Relaxed structures: amorphous SiO2/HfO2 with an oxide layer of 75% Ho and 25% Y

Each slab has the added oxide between SiO2 below and HfO2 above. Learned potentials melted, quenched and relaxed it. DFT then relaxed only its middle, for up to 12 steps.

A slab (Hf24Ho6O108Si24Y2), relaxed in r2SCAN:
164
Lattice="10.5 0 0 0 10.5 0 0 0 29" pbc="T T F"
O 7.371 4.934 5.2
O 4.651 5.591 5.172
O 1.428 1.684 5.447
O 9.384 2.866 5.442
O 2.756 3.813 5.408
O 6.246 7.569 5.387
O 9.777 0.232 5.711
Si 6.162 5.963 5.689
O 4.251 1.66 5.874
Si 10.389 1.69 6.016
Si 8.045 3.649 6.028
Si 3.29 5.213 5.991
O 2.093 6.323 6.003
O 6.211 10.37 6.013
Si 2.782 2.344 6.096
O 6.855 2.518 6.052
O 8.3 8.687 6.16
Si 6.706 8.83 6.333
O 0.492 8.458 6.35
Si 5.757 1.38 6.487
Si 9.676 9.382 6.595
Si 1.117 7.121 7.042
O 6.214 5.723 7.294
O 8.59 4.231 7.468
O 3.717 4.89 7.521
O 10.267 6.33 7.527
O 10.495 1.789 7.647
O 2.528 2.356 7.715
O 6.161 8.542 7.83
O 5.701 1.542 8.1
O 9.468 9.701 8.166
O 0.676 4.146 8.332
Si 9.78 4.975 8.294
Si 5.046 5.304 8.326
O 2.06 7.514 8.313
Si 1.121 2.605 8.489
O 5.306 3.932 9.221
O 4.83 6.671 9.182
Si 5.934 7.889 9.285
O 3.21 9.676 9.405
Si 5.62 2.346 9.49
Si 2.137 8.503 9.614
O 9.188 5.233 9.723
Si 9.783 9.9 9.756
O 7.267 7.22 9.942
O 0.786 9.39 9.919
O 1.238 2.098 10.006
O 5.497 9.138 10.199
O 4.634 1.331 10.299
O 7.071 2.354 10.268
O 9.434 1 10.489
Si 4.305 10.228 10.488
O 2.399 7.562 10.908
O 8.993 9.082 10.897
Si 0.192 1.997 11.245
Si 9.745 5.031 11.211
O 0.678 5.697 11.349
Si 7.798 1.52 11.425
O 10.016 3.453 11.425
Si 7.261 6.621 11.482
O 7.051 0.102 11.639
O 5.994 5.729 11.626
O 8.603 5.824 12.032
O 3.806 10.009 11.96
Si 1.619 6.773 12.102
Si 7.98 9.364 12.171
O 7.215 7.98 12.426
O 0.733 1.282 12.536
O 8.325 2.114 12.764
Ho 4.605 5.095 12.993
O 5.147 3.033 13.077
O 2.613 6.024 13.124
O 0.767 7.734 13.063
Ho 0.372 9.798 13.501
O 8.658 9.898 13.522
O 5.053 7.058 13.896
Y 4.26 9.337 13.871
O 2.28 9.759 14.452
Si 5.13 2.422 14.56
O 4.484 0.9 14.663
Ho 8.58 1.522 14.877
O 6.627 2.448 15.224
Ho 1.759 7.187 15.209
Ho 2.314 1.344 15.294
O 3.924 3.326 15.336
O 7.308 5.765 15.253
O 0.139 0.598 15.394
O 0.08 5.771 15.432
O 10.406 8.454 15.405
Hf 5.766 7.005 15.704
Hf 8.962 6.878 15.764
O 3.825 8.19 15.815
O 7.308 8.358 15.795
O 9.082 2.875 16.49
Ho 7.159 3.938 16.879
O 1.959 2.757 17.039
Hf 0.179 9.648 17.009
O 8.744 0.141 17.147
Y 0.193 4.222 17.14
O 2.258 5.501 17.083
O 5.255 5.489 17.079
O 2.168 0.15 17.164
O 8.787 5.509 17.302
O 5.353 2.865 17.439
Hf 3.679 3.905 17.435
O 5.473 10.476 17.432
O 5.532 8.022 17.543
O 1.632 8.131 17.534
O 9.227 8.086 17.65
Hf 3.716 9.175 17.671
Hf 7.215 9.235 17.743
O 7.365 2.524 18.748
Hf 8.972 1.434 18.806
Hf 1.903 1.45 18.812
Hf 5.477 1.458 18.826
Hf 2.079 6.56 18.793
O 0.134 2.589 18.898
Hf 5.447 6.533 18.916
O 3.572 2.546 19.038
Hf 8.768 6.569 18.967
O 3.696 7.756 19.126
O 0.213 10.463 19.096
O 0.224 5.649 19.18
O 7.194 7.826 19.224
O 3.637 0.016 19.323
O 3.719 5.219 19.26
O 7.128 5.295 19.306
O 7.256 0.051 19.351
O 1.944 1.177 20.972
O 5.439 1.176 20.966
O 8.947 1.179 20.964
O 1.944 6.426 20.968
O 5.442 6.427 20.968
O 8.945 6.429 20.966
O 1.942 3.904 21.162
O 5.439 3.905 21.157
O 8.941 3.907 21.159
O 1.945 9.152 21.16
O 5.441 9.155 21.164
O 8.944 9.159 21.16
Hf 0.191 5.024 21.452
Hf 3.691 5.024 21.453
Hf 7.191 5.024 21.451
Hf 0.195 10.275 21.453
Hf 3.692 10.273 21.457
Hf 7.192 10.272 21.451
Hf 5.44 2.438 22.547
Hf 8.942 2.437 22.547
Hf 8.943 7.691 22.548
Hf 1.942 2.439 22.554
Hf 1.942 7.688 22.551
Hf 5.442 7.687 22.552
O 0.192 1.149 22.923
O 7.193 1.149 22.917
O 3.693 1.15 22.926
O 0.193 6.401 22.92
O 3.692 6.399 22.923
O 7.194 6.399 22.92
O 0.19 3.59 22.977
O 3.692 3.591 22.979
O 7.189 3.588 22.973
O 0.193 8.842 22.978
O 3.691 8.84 22.984
O 7.192 8.84 22.977

A slab (Hf24Ho6O108Si24Y2), relaxed in r2SCAN:
164
Lattice="10.5 0 0 0 10.5 0 0 0 29" pbc="T T F"
O 0.847 8.879 5.016
O 0.932 1.259 5.232
O 0.265 6.257 5.343
O 2.784 7.264 5.359
Si 1.23 7.497 5.787
O 1.045 3.868 5.937
Si 0.783 10.255 5.867
O 8.918 4.305 6.005
O 5.348 8.243 5.969
O 4.71 5.647 6.096
Si 4.135 7.156 6.216
Si 10.377 4.962 6.25
Si 1.398 2.364 6.361
O 9.794 10.191 6.464
O 8.168 1.87 6.587
O 2.973 2.084 6.663
O 4.761 0.127 6.753
O 6.418 3.913 6.784
O 2.071 10.156 6.886
Si 7.937 3.423 6.96
Si 5.804 9.42 7.037
O 7.31 9.97 6.969
Si 8.584 0.428 7.211
Si 3.33 0.616 7.292
Si 5.347 4.935 7.412
O 1.03 7.616 7.416
O 0.608 2.029 7.742
O 10.328 5.417 7.812
O 3.703 7.353 7.774
O 4.253 4.157 8.321
O 5.888 6.121 8.434
O 8.192 3.64 8.534
O 5.713 8.797 8.541
Si 0.256 6.779 8.581
O 9.165 0.664 8.733
Si 4.938 7.411 8.831
O 3.46 0.611 8.9
O 9.438 7.684 8.937
O 1.912 3.806 9.187
Si 0.832 2.625 9.267
Si 3.42 4.046 9.673
O 1.135 6.546 9.863
Si 8.444 3.167 10.045
O 10.06 3.112 10.121
O 1.505 1.535 10.239
Si 8.688 0.362 10.263
Si 2.737 0.505 10.348
Si 8.692 7.949 10.341
O 7.968 9.421 10.34
O 7.473 6.874 10.442
O 4.533 7.485 10.407
O 7.843 1.729 10.545
O 4.2 2.938 10.514
O 3.371 5.301 10.696
O 7.822 4.269 11.028
O 1.84 9.714 10.951
O 9.873 0.245 11.354
Si 7.329 5.699 11.524
Si 4.339 6.287 11.501
O 3.739 0.771 11.581
O 9.726 7.747 11.568
Ho 1.544 7.45 11.684
Si 4.196 2.301 12.016
O 5.737 5.643 11.996
Si 0.725 10.347 12.125
O 5.539 2.32 12.848
O 3.564 6.836 12.793
O 7.964 6.136 12.908
O 3.163 3.104 13.021
O 1.26 0.997 13.068
O 0.729 9.078 13.148
O 1.077 6.384 13.595
Y 9.667 7.32 13.801
Ho 1.44 2.707 14.383
Ho 6.275 6.539 14.373
Ho 4.76 2.771 14.749
O 6.043 8.644 14.712
Hf 2.723 6.364 14.845
O 8.189 10.151 14.858
Ho 2.009 10.069 15.034
O 2.997 1.459 15.235
O 4.589 5.418 15.215
O 2.983 8.226 15.216
O 10.046 4.156 15.328
O 8.243 6.452 15.251
O 5.866 0.89 15.399
Si 6.624 9.963 15.392
O 2.139 4.499 15.534
O 0.076 0.863 15.583
O 6.576 4.076 15.672
O 10.244 8.689 15.677
Si 9.508 10.154 15.769
Hf 8.399 4.761 16.189
Hf 0.774 4.592 17.01
O 1.553 6.562 16.952
O 6.687 9.654 17.05
Hf 5.285 4.905 17.218
O 6.54 6.59 17.238
O 1.595 2.708 17.338
O 4.37 3.047 17.342
O 9.622 6.019 17.443
O 9.185 10.311 17.36
O 9.509 2.975 17.529
O 4.066 6.562 17.515
O 1.324 9.891 17.453
Ho 5.33 1.079 17.578
Hf 0.29 7.988 17.641
O 4.08 9.798 17.56
Hf 0.287 1.262 17.855
Hf 5.354 8.176 17.857
O 7.086 4.312 18.176
O 7.026 1.248 18.878
O 1.73 4.682 18.912
Hf 2.952 2.926 18.954
Y 8.041 6.395 18.994
Hf 8.008 9.959 19.018
Hf 8.286 2.959 19.099
Hf 2.822 6.374 19.062
Hf 2.739 9.895 19.052
O 1.633 8.055 19.173
O 9.43 8.275 19.201
O 1.694 1.183 19.297
O 6.781 8.38 19.259
O 4.266 4.71 19.405
O 9.504 1.141 19.512
O 4.161 1.207 19.468
O 4.152 8.155 19.544
O 9.295 4.622 19.657
O 3.028 2.932 21.162
O 8.275 2.93 21.159
O 3.023 6.424 21.164
O 8.272 6.424 21.166
O 3.026 9.923 21.165
O 8.274 9.921 21.164
O 0.3 2.926 21.359
O 5.552 2.925 21.354
O 0.298 6.425 21.367
O 5.549 6.424 21.361
O 0.3 9.923 21.362
O 5.55 9.924 21.359
Hf 4.438 1.175 21.648
Hf 9.688 1.175 21.646
Hf 4.434 4.674 21.647
Hf 4.435 8.172 21.648
Hf 9.685 4.675 21.651
Hf 9.685 8.175 21.654
Hf 1.772 2.926 22.746
Hf 7.022 2.926 22.743
Hf 7.02 6.423 22.749
Hf 1.771 9.923 22.749
Hf 7.02 9.923 22.747
Hf 1.771 6.423 22.751
O 3.066 1.177 23.118
O 8.314 1.177 23.113
O 3.063 4.674 23.12
O 8.314 4.674 23.123
O 3.063 8.174 23.119
O 8.312 8.175 23.124
O 0.625 1.176 23.172
O 5.875 1.177 23.172
O 0.623 4.673 23.178
O 5.873 4.673 23.172
O 0.623 8.177 23.182
O 5.872 8.175 23.175
